Relaxed structures from a DFT study of these cases:
- a 2-atom Pt cluster on Mo(110)
- a single Pt adatom on Mo(110)
- a 3-atom Pt cluster on Mo(110)
- a 4-atom Pt cluster on Mo(110)
- a 5-atom Pt cluster on Mo(110)
- a 6-atom Pt cluster on Mo(110)

They can include metastable forms and reference structures, such as a clean host or a free molecule. Learned potentials proposed many of the starting structures, and made any amorphous part.

A slab (Mo96Pt), relaxed in r2SCAN+rVV10 with the first 48 atoms held:
97
Lattice="10.8887 -7.6995 0 7.2591 10.266 0 0 0 25.2" pbc="T T F"
Mo 7.259 -5.133 2
Mo 9.981 -5.133 2
Mo 3.63 -2.566 2
Mo 6.352 -2.566 2
Mo 9.074 -2.566 2
Mo 11.796 -2.566 2
Mo 0 0 2
Mo 2.722 0 2
Mo 5.444 0 2
Mo 8.166 0 2
Mo 10.889 0 2
Mo 13.611 0 2
Mo 1.815 2.566 2
Mo 4.537 2.566 2
Mo 7.259 2.566 2
Mo 9.981 2.566 2
Mo 12.704 2.566 2
Mo 15.426 2.566 2
Mo 3.63 5.133 2
Mo 6.352 5.133 2
Mo 9.074 5.133 2
Mo 11.796 5.133 2
Mo 5.444 7.7 2
Mo 8.166 7.7 2
Mo 9.074 -6.416 4.223
Mo 5.444 -3.85 4.223
Mo 8.166 -3.85 4.223
Mo 10.889 -3.85 4.223
Mo 1.815 -1.283 4.223
Mo 4.537 -1.283 4.223
Mo 7.259 -1.283 4.223
Mo 9.981 -1.283 4.223
Mo 12.704 -1.283 4.223
Mo 0.907 1.283 4.223
Mo 3.63 1.283 4.223
Mo 6.352 1.283 4.223
Mo 9.074 1.283 4.223
Mo 11.796 1.283 4.223
Mo 14.518 1.283 4.223
Mo 2.722 3.85 4.223
Mo 5.444 3.85 4.223
Mo 8.166 3.85 4.223
Mo 10.889 3.85 4.223
Mo 13.611 3.85 4.223
Mo 4.537 6.416 4.223
Mo 7.259 6.416 4.223
Mo 9.981 6.416 4.223
Mo 6.352 8.983 4.223
Mo 9.967 -5.153 6.421
Mo 3.632 -2.564 6.449
Mo 13.625 0.02 6.421
Mo 15.426 2.566 6.449
Mo 9.072 5.13 6.449
Mo 12.699 -5.13 6.46
Mo 6.357 -2.563 6.456
Mo 9.078 -2.57 6.46
Mo 11.796 -2.567 6.473
Mo 14.514 -2.563 6.46
Mo 2.723 0.006 6.456
Mo 5.446 0.003 6.461
Mo 8.175 -0.006 6.459
Mo 10.893 -0.003 6.46
Mo 4.528 2.573 6.458
Mo 7.257 2.564 6.461
Mo 9.98 2.56 6.456
Mo 12.703 2.571 6.452
Mo 6.346 5.13 6.456
Mo 11.791 5.136 6.453
Mo 14.514 5.131 6.452
Mo 5.449 7.701 6.452
Mo 8.171 7.696 6.453
Mo 7.259 10.261 6.452
Mo 11.781 -6.422 8.584
Mo 8.166 -3.866 8.584
Mo 10.825 -3.939 8.612
Mo 5.43 -3.832 8.585
Mo 13.601 -3.843 8.647
Mo 1.836 -1.291 8.585
Mo 4.536 -1.285 8.589
Mo 7.287 -1.29 8.59
Mo 9.991 -1.29 8.647
Mo 15.426 -1.267 8.585
Mo 12.767 -1.194 8.613
Mo 3.614 1.307 8.59
Mo 6.352 1.283 8.587
Mo 9.089 1.26 8.59
Mo 11.811 1.289 8.584
Mo 14.528 1.297 8.576
Mo 17.237 1.285 8.587
Mo 13.614 3.848 8.587
Mo 16.323 3.836 8.576
Mo 5.417 3.857 8.59
Mo 8.168 3.851 8.589
Mo 10.867 3.858 8.585
Mo 7.274 6.399 8.585
Mo 9.981 6.416 8.591
Pt 11.796 -2.567 10.48

A slab (Mo96Pt), relaxed in RPBE with the first 48 atoms held:
97
Lattice="10.9981 -7.7769 0 7.3321 10.3691 0 0 0 25.4533" pbc="T T F"
Mo 7.332 -5.185 2.02
Mo 10.081 -5.185 2.02
Mo 3.667 -2.592 2.02
Mo 6.416 -2.592 2.02
Mo 9.165 -2.592 2.02
Mo 11.915 -2.592 2.02
Mo 0 0 2.02
Mo 2.749 0 2.02
Mo 5.499 0 2.02
Mo 8.248 0 2.02
Mo 10.998 0 2.02
Mo 13.748 0 2.02
Mo 1.833 2.592 2.02
Mo 4.583 2.592 2.02
Mo 7.332 2.592 2.02
Mo 10.081 2.592 2.02
Mo 12.832 2.592 2.02
Mo 15.581 2.592 2.02
Mo 3.667 5.185 2.02
Mo 6.416 5.185 2.02
Mo 9.165 5.185 2.02
Mo 11.915 5.185 2.02
Mo 5.499 7.777 2.02
Mo 8.248 7.777 2.02
Mo 9.165 -6.481 4.265
Mo 5.499 -3.889 4.265
Mo 8.248 -3.889 4.265
Mo 10.998 -3.889 4.265
Mo 1.833 -1.296 4.265
Mo 4.583 -1.296 4.265
Mo 7.332 -1.296 4.265
Mo 10.081 -1.296 4.265
Mo 12.832 -1.296 4.265
Mo 0.916 1.296 4.265
Mo 3.667 1.296 4.265
Mo 6.416 1.296 4.265
Mo 9.165 1.296 4.265
Mo 11.915 1.296 4.265
Mo 14.664 1.296 4.265
Mo 2.749 3.889 4.265
Mo 5.499 3.889 4.265
Mo 8.248 3.889 4.265
Mo 10.998 3.889 4.265
Mo 13.748 3.889 4.265
Mo 4.583 6.48 4.265
Mo 7.332 6.48 4.265
Mo 10.081 6.48 4.265
Mo 6.416 9.073 4.265
Mo 10.067 -5.205 6.483
Mo 12.825 -5.181 6.526
Mo 3.668 -2.589 6.515
Mo 6.421 -2.589 6.521
Mo 9.171 -2.597 6.526
Mo 11.915 -2.592 6.542
Mo 14.658 -2.587 6.526
Mo 2.751 0.007 6.521
Mo 5.502 0.003 6.527
Mo 8.26 -0.008 6.524
Mo 11.005 -0.004 6.526
Mo 13.762 0.021 6.483
Mo 4.571 2.601 6.524
Mo 7.33 2.589 6.527
Mo 10.08 2.586 6.521
Mo 12.831 2.597 6.517
Mo 15.581 2.592 6.514
Mo 6.41 5.181 6.521
Mo 9.163 5.181 6.515
Mo 11.91 5.188 6.519
Mo 14.659 5.183 6.517
Mo 5.504 7.779 6.517
Mo 8.253 7.774 6.519
Mo 7.332 10.364 6.517
Mo 11.898 -6.484 8.662
Mo 10.94 -3.971 8.698
Mo 5.484 -3.872 8.662
Mo 8.251 -3.905 8.662
Mo 13.738 -3.882 8.728
Mo 1.853 -1.305 8.662
Mo 4.582 -1.297 8.667
Mo 7.358 -1.304 8.667
Mo 10.091 -1.303 8.728
Mo 15.578 -1.279 8.662
Mo 12.889 -1.214 8.699
Mo 3.65 1.318 8.667
Mo 6.415 1.296 8.663
Mo 9.181 1.274 8.667
Mo 11.931 1.299 8.661
Mo 14.672 1.307 8.652
Mo 17.411 1.298 8.663
Mo 5.473 3.896 8.667
Mo 8.249 3.889 8.667
Mo 10.978 3.897 8.662
Mo 13.75 3.886 8.663
Mo 16.489 3.877 8.652
Mo 7.347 6.465 8.662
Mo 10.082 6.481 8.669
Pt 11.913 -2.592 10.612

A slab (Mo96Pt), relaxed in PBEsol with the first 48 atoms held:
97
Lattice="10.8412 -7.6659 0 7.2275 10.2212 0 0 0 25.0901" pbc="T T F"
Mo 7.227 -5.111 1.991
Mo 9.938 -5.111 1.991
Mo 3.614 -2.555 1.991
Mo 6.324 -2.555 1.991
Mo 9.034 -2.555 1.991
Mo 11.745 -2.555 1.991
Mo 0 0 1.991
Mo 2.71 0 1.991
Mo 5.42 0 1.991
Mo 8.13 0 1.991
Mo 10.841 0 1.991
Mo 13.552 0 1.991
Mo 1.807 2.555 1.991
Mo 4.517 2.555 1.991
Mo 7.227 2.555 1.991
Mo 9.937 2.555 1.991
Mo 12.649 2.555 1.991
Mo 15.359 2.555 1.991
Mo 3.614 5.111 1.991
Mo 6.324 5.111 1.991
Mo 9.035 5.111 1.991
Mo 11.745 5.111 1.991
Mo 5.42 7.666 1.991
Mo 8.13 7.666 1.991
Mo 9.034 -6.388 4.205
Mo 5.42 -3.833 4.205
Mo 8.13 -3.833 4.205
Mo 10.841 -3.833 4.205
Mo 1.807 -1.277 4.205
Mo 4.517 -1.277 4.205
Mo 7.227 -1.278 4.205
Mo 9.938 -1.278 4.205
Mo 12.649 -1.277 4.205
Mo 0.903 1.277 4.205
Mo 3.614 1.277 4.205
Mo 6.324 1.277 4.205
Mo 9.034 1.277 4.205
Mo 11.745 1.277 4.205
Mo 14.455 1.277 4.205
Mo 2.71 3.833 4.205
Mo 5.42 3.833 4.205
Mo 8.13 3.833 4.205
Mo 10.841 3.833 4.205
Mo 13.552 3.833 4.205
Mo 4.517 6.388 4.205
Mo 7.227 6.388 4.205
Mo 9.938 6.388 4.205
Mo 6.324 8.944 4.205
Mo 9.924 -5.13 6.386
Mo 12.643 -5.108 6.428
Mo 3.616 -2.552 6.418
Mo 6.329 -2.552 6.423
Mo 9.038 -2.56 6.428
Mo 11.745 -2.555 6.448
Mo 14.451 -2.551 6.428
Mo 2.712 0.006 6.423
Mo 5.423 0.004 6.429
Mo 8.142 -0.008 6.426
Mo 10.847 -0.002 6.428
Mo 13.566 0.02 6.386
Mo 9.936 2.549 6.423
Mo 4.506 2.563 6.426
Mo 7.225 2.552 6.429
Mo 12.648 2.56 6.42
Mo 15.358 2.555 6.417
Mo 6.319 5.107 6.423
Mo 9.032 5.108 6.417
Mo 11.74 5.114 6.42
Mo 14.45 5.109 6.42
Mo 5.426 7.667 6.42
Mo 8.136 7.663 6.42
Mo 7.228 10.216 6.42
Mo 11.732 -6.398 8.542
Mo 5.405 -3.817 8.538
Mo 8.126 -3.849 8.542
Mo 1.827 -1.287 8.538
Mo 4.518 -1.277 8.544
Mo 7.254 -1.284 8.544
Mo 15.364 -1.262 8.542
Mo 3.598 1.3 8.544
Mo 6.324 1.278 8.541
Mo 9.05 1.255 8.544
Mo 11.758 1.288 8.542
Mo 14.464 1.291 8.529
Mo 17.164 1.278 8.539
Mo 5.394 3.84 8.544
Mo 8.13 3.832 8.543
Mo 10.821 3.842 8.538
Mo 13.553 3.832 8.539
Mo 16.253 3.82 8.529
Mo 7.243 6.372 8.538
Mo 9.938 6.388 8.546
Mo 10.773 -3.929 8.566
Mo 13.536 -3.822 8.603
Mo 9.953 -1.288 8.603
Mo 12.716 -1.182 8.566
Pt 11.745 -2.555 10.417

A slab (Mo96Pt2), relaxed in r2SCAN+rVV10 with the first 48 atoms held:
98
Lattice="10.8887 -7.6995 0 7.2591 10.266 0 0 0 25.2" pbc="T T F"
Mo 7.259 -5.133 2
Mo 9.981 -5.133 2
Mo 3.63 -2.566 2
Mo 6.352 -2.566 2
Mo 9.074 -2.566 2
Mo 11.796 -2.566 2
Mo 0 0 2
Mo 2.722 0 2
Mo 5.444 0 2
Mo 8.166 0 2
Mo 10.889 0 2
Mo 13.611 0 2
Mo 1.815 2.566 2
Mo 4.537 2.566 2
Mo 7.259 2.566 2
Mo 9.981 2.566 2
Mo 12.704 2.566 2
Mo 15.426 2.566 2
Mo 3.63 5.133 2
Mo 6.352 5.133 2
Mo 9.074 5.133 2
Mo 11.796 5.133 2
Mo 5.444 7.7 2
Mo 8.166 7.7 2
Mo 9.074 -6.416 4.223
Mo 5.444 -3.85 4.223
Mo 8.166 -3.85 4.223
Mo 10.889 -3.85 4.223
Mo 1.815 -1.283 4.223
Mo 4.537 -1.283 4.223
Mo 7.259 -1.283 4.223
Mo 9.981 -1.283 4.223
Mo 12.704 -1.283 4.223
Mo 0.907 1.283 4.223
Mo 3.63 1.283 4.223
Mo 6.352 1.283 4.223
Mo 9.074 1.283 4.223
Mo 11.796 1.283 4.223
Mo 14.518 1.283 4.223
Mo 2.722 3.85 4.223
Mo 5.444 3.85 4.223
Mo 8.166 3.85 4.223
Mo 10.889 3.85 4.223
Mo 13.611 3.85 4.223
Mo 4.537 6.416 4.223
Mo 7.259 6.416 4.223
Mo 9.981 6.416 4.223
Mo 6.352 8.983 4.223
Mo 9.978 -5.14 6.449
Mo 9.076 -2.572 6.446
Mo 11.794 -2.561 6.446
Mo 3.635 -2.545 6.428
Mo 2.734 0.024 6.42
Mo 5.446 0.002 6.444
Mo 10.892 0.007 6.449
Mo 7.247 2.542 6.42
Mo 4.535 2.564 6.444
Mo 6.346 5.112 6.428
Mo 12.698 -5.122 6.451
Mo 6.351 -2.568 6.453
Mo 8.172 -0.011 6.451
Mo 13.62 0.007 6.462
Mo 9.979 2.572 6.458
Mo 12.696 2.575 6.465
Mo 15.433 2.558 6.465
Mo 3.631 5.135 6.454
Mo 9.068 5.133 6.479
Mo 11.784 5.142 6.463
Mo 14.508 5.126 6.462
Mo 5.456 7.691 6.463
Mo 8.172 7.699 6.48
Mo 7.262 10.26 6.458
Mo 11.789 -6.396 8.584
Mo 8.18 -3.866 8.586
Mo 5.42 -3.827 8.588
Mo 10.867 -3.843 8.584
Mo 13.605 -3.832 8.583
Mo 4.549 -1.254 8.569
Mo 7.265 -1.302 8.583
Mo 10.003 -1.29 8.584
Mo 12.69 -1.268 8.585
Mo 1.881 -1.16 8.607
Mo 3.642 1.306 8.573
Mo 6.34 1.261 8.573
Mo 9.081 1.263 8.584
Mo 11.783 1.298 8.588
Mo 14.552 1.277 8.587
Mo 8.1 3.726 8.607
Mo 5.432 3.821 8.569
Mo 16.346 3.835 8.588
Mo 13.577 3.856 8.587
Mo 4.561 6.394 8.588
Mo 10.858 3.88 8.66
Mo 7.193 6.293 8.652
Mo 10.048 6.539 8.652
Mo 6.381 8.953 8.661
Pt 9.054 5.076 10.487
Pt 8.184 7.759 10.487

A slab (Mo96Pt2), relaxed in r2SCAN+rVV10 with the first 48 atoms held:
98
Lattice="10.8887 -7.6995 0 7.2591 10.266 0 0 0 25.2" pbc="T T F"
Mo 7.259 -5.133 2
Mo 9.981 -5.133 2
Mo 3.63 -2.566 2
Mo 6.352 -2.566 2
Mo 9.074 -2.566 2
Mo 11.796 -2.566 2
Mo 0 0 2
Mo 2.722 0 2
Mo 5.444 0 2
Mo 8.166 0 2
Mo 10.889 0 2
Mo 13.611 0 2
Mo 1.815 2.566 2
Mo 4.537 2.566 2
Mo 7.259 2.566 2
Mo 9.981 2.566 2
Mo 12.704 2.566 2
Mo 15.426 2.566 2
Mo 3.63 5.133 2
Mo 6.352 5.133 2
Mo 9.074 5.133 2
Mo 11.796 5.133 2
Mo 5.444 7.7 2
Mo 8.166 7.7 2
Mo 9.074 -6.416 4.223
Mo 5.444 -3.85 4.223
Mo 8.166 -3.85 4.223
Mo 10.889 -3.85 4.223
Mo 1.815 -1.283 4.223
Mo 4.537 -1.283 4.223
Mo 7.259 -1.283 4.223
Mo 9.981 -1.283 4.223
Mo 12.704 -1.283 4.223
Mo 0.907 1.283 4.223
Mo 3.63 1.283 4.223
Mo 6.352 1.283 4.223
Mo 9.074 1.283 4.223
Mo 11.796 1.283 4.223
Mo 14.518 1.283 4.223
Mo 2.722 3.85 4.223
Mo 5.444 3.85 4.223
Mo 8.166 3.85 4.223
Mo 10.889 3.85 4.223
Mo 13.611 3.85 4.223
Mo 4.537 6.416 4.223
Mo 7.259 6.416 4.223
Mo 9.981 6.416 4.223
Mo 6.352 8.983 4.223
Mo 14.512 -2.572 6.45
Mo 8.184 0.013 6.429
Mo 10.909 0.019 6.42
Mo 9.982 2.57 6.444
Mo 12.703 2.563 6.444
Mo 6.345 5.133 6.447
Mo 11.776 5.114 6.421
Mo 14.5 5.12 6.429
Mo 5.451 7.699 6.447
Mo 8.173 7.705 6.449
Mo 10.891 -7.689 6.463
Mo 9.97 -5.125 6.464
Mo 12.693 -5.128 6.466
Mo 3.636 -2.567 6.46
Mo 6.353 -2.571 6.482
Mo 9.072 -2.562 6.482
Mo 11.789 -2.565 6.46
Mo 2.733 -0.005 6.467
Mo 5.456 -0.009 6.464
Mo 13.624 -0.003 6.452
Mo 4.534 2.556 6.463
Mo 7.257 2.566 6.454
Mo 15.428 2.567 6.454
Mo 9.06 5.136 6.452
Mo 11.779 -6.386 8.59
Mo 13.592 -3.843 8.588
Mo 1.834 -1.29 8.588
Mo 12.725 -1.283 8.587
Mo 10.074 -1.177 8.607
Mo 3.645 1.255 8.589
Mo 6.381 1.267 8.589
Mo 9.097 1.304 8.569
Mo 11.812 1.3 8.572
Mo 14.537 1.282 8.584
Mo 10.873 3.833 8.573
Mo 13.588 3.828 8.569
Mo 5.425 3.858 8.587
Mo 8.147 3.85 8.584
Mo 16.304 3.865 8.588
Mo 12.608 6.313 8.608
Mo 4.551 6.399 8.588
Mo 7.245 6.433 8.586
Mo 9.959 6.416 8.586
Mo 6.371 8.975 8.587
Mo 8.074 -3.953 8.654
Mo 10.851 -3.834 8.663
Mo 4.575 -1.303 8.663
Mo 7.35 -1.18 8.654
Pt 6.313 -2.611 10.489
Pt 9.133 -2.533 10.488

A slab (Mo96Pt2), relaxed in r2SCAN+rVV10 with the first 48 atoms held:
98
Lattice="10.8887 -7.6995 0 7.2591 10.266 0 0 0 25.2" pbc="T T F"
Mo 7.259 -5.133 2
Mo 9.981 -5.133 2
Mo 3.63 -2.566 2
Mo 6.352 -2.566 2
Mo 9.074 -2.566 2
Mo 11.796 -2.566 2
Mo 0 0 2
Mo 2.722 0 2
Mo 5.444 0 2
Mo 8.166 0 2
Mo 10.889 0 2
Mo 13.611 0 2
Mo 1.815 2.566 2
Mo 4.537 2.566 2
Mo 7.259 2.566 2
Mo 9.981 2.566 2
Mo 12.704 2.566 2
Mo 15.426 2.566 2
Mo 3.63 5.133 2
Mo 6.352 5.133 2
Mo 9.074 5.133 2
Mo 11.796 5.133 2
Mo 5.444 7.7 2
Mo 8.166 7.7 2
Mo 9.074 -6.416 4.223
Mo 5.444 -3.85 4.223
Mo 8.166 -3.85 4.223
Mo 10.889 -3.85 4.223
Mo 1.815 -1.283 4.223
Mo 4.537 -1.283 4.223
Mo 7.259 -1.283 4.223
Mo 9.981 -1.283 4.223
Mo 12.704 -1.283 4.223
Mo 0.907 1.283 4.223
Mo 3.63 1.283 4.223
Mo 6.352 1.283 4.223
Mo 9.074 1.283 4.223
Mo 11.796 1.283 4.223
Mo 14.518 1.283 4.223
Mo 2.722 3.85 4.223
Mo 5.444 3.85 4.223
Mo 8.166 3.85 4.223
Mo 10.889 3.85 4.223
Mo 13.611 3.85 4.223
Mo 4.537 6.416 4.223
Mo 7.259 6.416 4.223
Mo 9.981 6.416 4.223
Mo 6.352 8.983 4.223
Mo 8.151 -0.022 6.423
Mo 1.817 2.57 6.447
Mo 11.812 5.155 6.422
Mo 7.256 10.262 6.447
Mo 7.264 -5.135 6.457
Mo 9.985 -5.135 6.452
Mo 3.626 -2.562 6.457
Mo 6.352 -2.566 6.46
Mo 9.077 -2.571 6.457
Mo 11.799 -2.561 6.453
Mo 2.719 0.003 6.452
Mo 5.439 0.002 6.457
Mo 10.883 0.003 6.461
Mo 13.603 0.005 6.457
Mo 4.542 2.571 6.453
Mo 7.264 2.562 6.461
Mo 9.981 2.566 6.464
Mo 12.699 2.571 6.461
Mo 15.421 2.562 6.453
Mo 3.631 5.135 6.46
Mo 6.359 5.128 6.457
Mo 9.08 5.13 6.461
Mo 5.443 7.698 6.461
Mo 8.164 7.694 6.453
Mo 8.168 -3.852 8.59
Mo 10.906 -3.86 8.581
Mo 5.456 -3.834 8.576
Mo 4.534 -1.282 8.59
Mo 7.248 -1.3 8.576
Mo 9.971 -1.3 8.58
Mo 12.694 -1.265 8.587
Mo 9.024 1.212 8.608
Mo 0.907 1.283 8.583
Mo 3.614 1.296 8.582
Mo 6.34 1.267 8.58
Mo 14.498 1.286 8.587
Mo 2.72 3.848 8.587
Mo 5.465 3.847 8.587
Mo 16.349 3.837 8.582
Mo 10.939 3.92 8.607
Mo 13.622 3.865 8.58
Mo 4.537 6.416 8.582
Mo 7.268 6.398 8.587
Mo 9.992 6.432 8.58
Mo 6.353 8.985 8.588
Mo 9.056 8.993 8.582
Mo 11.782 1.292 8.655
Mo 8.18 3.84 8.656
Pt 9.979 2.572 10.466
Pt 10.002 2.597 12.795

A slab (Mo96Pt2), relaxed in RPBE with the first 48 atoms held:
98
Lattice="10.9981 -7.7769 0 7.3321 10.3691 0 0 0 25.4533" pbc="T T F"
Mo 7.332 -5.185 2.02
Mo 10.081 -5.185 2.02
Mo 3.667 -2.592 2.02
Mo 6.416 -2.592 2.02
Mo 9.165 -2.592 2.02
Mo 11.915 -2.592 2.02
Mo 0 0 2.02
Mo 2.749 0 2.02
Mo 5.499 0 2.02
Mo 8.248 0 2.02
Mo 10.998 0 2.02
Mo 13.748 0 2.02
Mo 1.833 2.592 2.02
Mo 4.583 2.592 2.02
Mo 7.332 2.592 2.02
Mo 10.081 2.592 2.02
Mo 12.832 2.592 2.02
Mo 15.581 2.592 2.02
Mo 3.667 5.185 2.02
Mo 6.416 5.185 2.02
Mo 9.165 5.185 2.02
Mo 11.915 5.185 2.02
Mo 5.499 7.777 2.02
Mo 8.248 7.777 2.02
Mo 9.165 -6.481 4.265
Mo 5.499 -3.889 4.265
Mo 8.248 -3.889 4.265
Mo 10.998 -3.889 4.265
Mo 1.833 -1.296 4.265
Mo 4.583 -1.296 4.265
Mo 7.332 -1.296 4.265
Mo 10.081 -1.296 4.265
Mo 12.832 -1.296 4.265
Mo 0.916 1.296 4.265
Mo 3.667 1.296 4.265
Mo 6.416 1.296 4.265
Mo 9.165 1.296 4.265
Mo 11.915 1.296 4.265
Mo 14.664 1.296 4.265
Mo 2.749 3.889 4.265
Mo 5.499 3.889 4.265
Mo 8.248 3.889 4.265
Mo 10.998 3.889 4.265
Mo 13.748 3.889 4.265
Mo 4.583 6.48 4.265
Mo 7.332 6.48 4.265
Mo 10.081 6.48 4.265
Mo 6.416 9.073 4.265
Mo 11.001 -7.766 6.528
Mo 10.066 -5.173 6.531
Mo 12.819 -5.179 6.532
Mo 3.673 -2.594 6.525
Mo 11.907 -2.591 6.525
Mo 14.658 -2.598 6.515
Mo 2.762 -0.006 6.532
Mo 5.514 -0.011 6.532
Mo 8.268 0.011 6.494
Mo 11.019 0.02 6.482
Mo 13.761 -0.002 6.516
Mo 4.58 2.581 6.528
Mo 7.33 2.59 6.519
Mo 10.082 2.595 6.509
Mo 12.831 2.589 6.509
Mo 15.582 2.594 6.519
Mo 6.408 5.184 6.513
Mo 9.152 5.187 6.516
Mo 11.894 5.165 6.482
Mo 14.644 5.173 6.494
Mo 5.506 7.777 6.513
Mo 8.255 7.783 6.515
Mo 6.418 -2.599 6.551
Mo 9.163 -2.586 6.551
Mo 9.188 1.314 8.645
Mo 11.931 1.314 8.648
Mo 10.982 3.871 8.648
Mo 13.725 3.871 8.644
Mo 11.897 -6.452 8.666
Mo 8.154 -3.985 8.744
Mo 10.965 -3.871 8.742
Mo 13.729 -3.882 8.666
Mo 1.852 -1.303 8.666
Mo 4.616 -1.315 8.741
Mo 12.854 -1.293 8.662
Mo 7.426 -1.2 8.744
Mo 10.173 -1.191 8.689
Mo 3.683 1.268 8.665
Mo 6.447 1.277 8.666
Mo 14.682 1.295 8.661
Mo 5.48 3.896 8.664
Mo 8.23 3.89 8.661
Mo 16.466 3.907 8.666
Mo 12.739 6.377 8.69
Mo 4.597 6.466 8.665
Mo 7.317 6.495 8.665
Mo 10.058 6.477 8.663
Mo 6.434 9.066 8.664
Pt 6.338 -2.62 10.612
Pt 9.254 -2.572 10.61

A slab (Mo96Pt2), relaxed in PBEsol with the first 48 atoms held:
98
Lattice="10.8412 -7.6659 0 7.2275 10.2212 0 0 0 25.0901" pbc="T T F"
Mo 7.227 -5.111 1.991
Mo 9.938 -5.111 1.991
Mo 3.614 -2.555 1.991
Mo 6.324 -2.555 1.991
Mo 9.034 -2.555 1.991
Mo 11.745 -2.555 1.991
Mo 0 0 1.991
Mo 2.71 0 1.991
Mo 5.42 0 1.991
Mo 8.13 0 1.991
Mo 10.841 0 1.991
Mo 13.552 0 1.991
Mo 1.807 2.555 1.991
Mo 4.517 2.555 1.991
Mo 7.227 2.555 1.991
Mo 9.937 2.555 1.991
Mo 12.649 2.555 1.991
Mo 15.359 2.555 1.991
Mo 3.614 5.111 1.991
Mo 6.324 5.111 1.991
Mo 9.035 5.111 1.991
Mo 11.745 5.111 1.991
Mo 5.42 7.666 1.991
Mo 8.13 7.666 1.991
Mo 9.034 -6.388 4.205
Mo 5.42 -3.833 4.205
Mo 8.13 -3.833 4.205
Mo 10.841 -3.833 4.205
Mo 1.807 -1.277 4.205
Mo 4.517 -1.277 4.205
Mo 7.227 -1.278 4.205
Mo 9.938 -1.278 4.205
Mo 12.649 -1.277 4.205
Mo 0.903 1.277 4.205
Mo 3.614 1.277 4.205
Mo 6.324 1.277 4.205
Mo 9.034 1.277 4.205
Mo 11.745 1.277 4.205
Mo 14.455 1.277 4.205
Mo 2.71 3.833 4.205
Mo 5.42 3.833 4.205
Mo 8.13 3.833 4.205
Mo 10.841 3.833 4.205
Mo 13.552 3.833 4.205
Mo 4.517 6.388 4.205
Mo 7.227 6.388 4.205
Mo 9.938 6.388 4.205
Mo 6.324 8.944 4.205
Mo 10.845 -7.655 6.43
Mo 9.924 -5.1 6.434
Mo 12.636 -5.106 6.435
Mo 3.62 -2.556 6.428
Mo 11.739 -2.555 6.428
Mo 14.449 -2.562 6.417
Mo 2.723 -0.005 6.435
Mo 5.435 -0.01 6.434
Mo 8.149 0.012 6.397
Mo 10.862 0.019 6.387
Mo 13.565 -0.002 6.419
Mo 4.514 2.544 6.43
Mo 7.224 2.554 6.421
Mo 9.938 2.559 6.412
Mo 12.648 2.552 6.412
Mo 15.361 2.557 6.421
Mo 6.317 5.11 6.415
Mo 9.02 5.113 6.419
Mo 11.724 5.092 6.387
Mo 14.437 5.098 6.397
Mo 5.428 7.666 6.415
Mo 8.137 7.672 6.417
Mo 6.326 -2.561 6.455
Mo 9.033 -2.55 6.455
Mo 11.727 -6.359 8.544
Mo 13.532 -3.83 8.543
Mo 1.827 -1.282 8.543
Mo 12.677 -1.277 8.544
Mo 3.63 1.249 8.544
Mo 6.349 1.266 8.547
Mo 9.055 1.302 8.523
Mo 11.765 1.294 8.526
Mo 14.474 1.275 8.538
Mo 5.402 3.838 8.54
Mo 8.111 3.836 8.538
Mo 10.821 3.817 8.526
Mo 13.531 3.809 8.523
Mo 16.238 3.845 8.547
Mo 4.531 6.374 8.541
Mo 7.214 6.402 8.541
Mo 9.908 6.387 8.544
Mo 6.342 8.938 8.54
Mo 8.026 -3.938 8.613
Mo 10.798 -3.807 8.619
Mo 4.562 -1.305 8.62
Mo 7.332 -1.172 8.614
Mo 10.045 -1.165 8.563
Mo 12.54 6.276 8.563
Pt 6.29 -2.609 10.43
Pt 9.078 -2.508 10.43
